Relaxed point defects in DyCoGa5 (P4/mmm)

Each is one defect in a periodic cell, named by the atoms that it adds and removes. Nearby atoms may have rearranged, and its site needn't be the most stable one. Unless it was free, the lattice is the bulk crystal's, which may come from another functional.

One interstitial H atom (Co2Dy2Ga10H), relaxed in r2SCAN with the lattice free:
15
Lattice="-4.221 -4.1705 -0.026 -4.221 4.1705 -0.026 -0.0417 12.5116 -6.8192" pbc="T T T"
Dy -4.222 8.416 -6.781
Dy -4.222 12.42 -6.781
Ga -2.2 14.589 -6.817
H -3.598 10.418 -6.018
Ga -4.266 6.248 -4.703
Ga -6.342 8.33 -4.675
Ga -2.121 8.336 -4.649
Ga -4.519 10.418 -4.535
Co -4.223 4.161 -3.401
Co -4.223 8.334 -3.401
Ga -4.085 2.077 -2.057
Ga -2.1 4.14 -2.103
Ga -6.321 4.184 -2.129
Ga -4.214 6.248 -2.14
Ga -6.155 2.077 -0.263
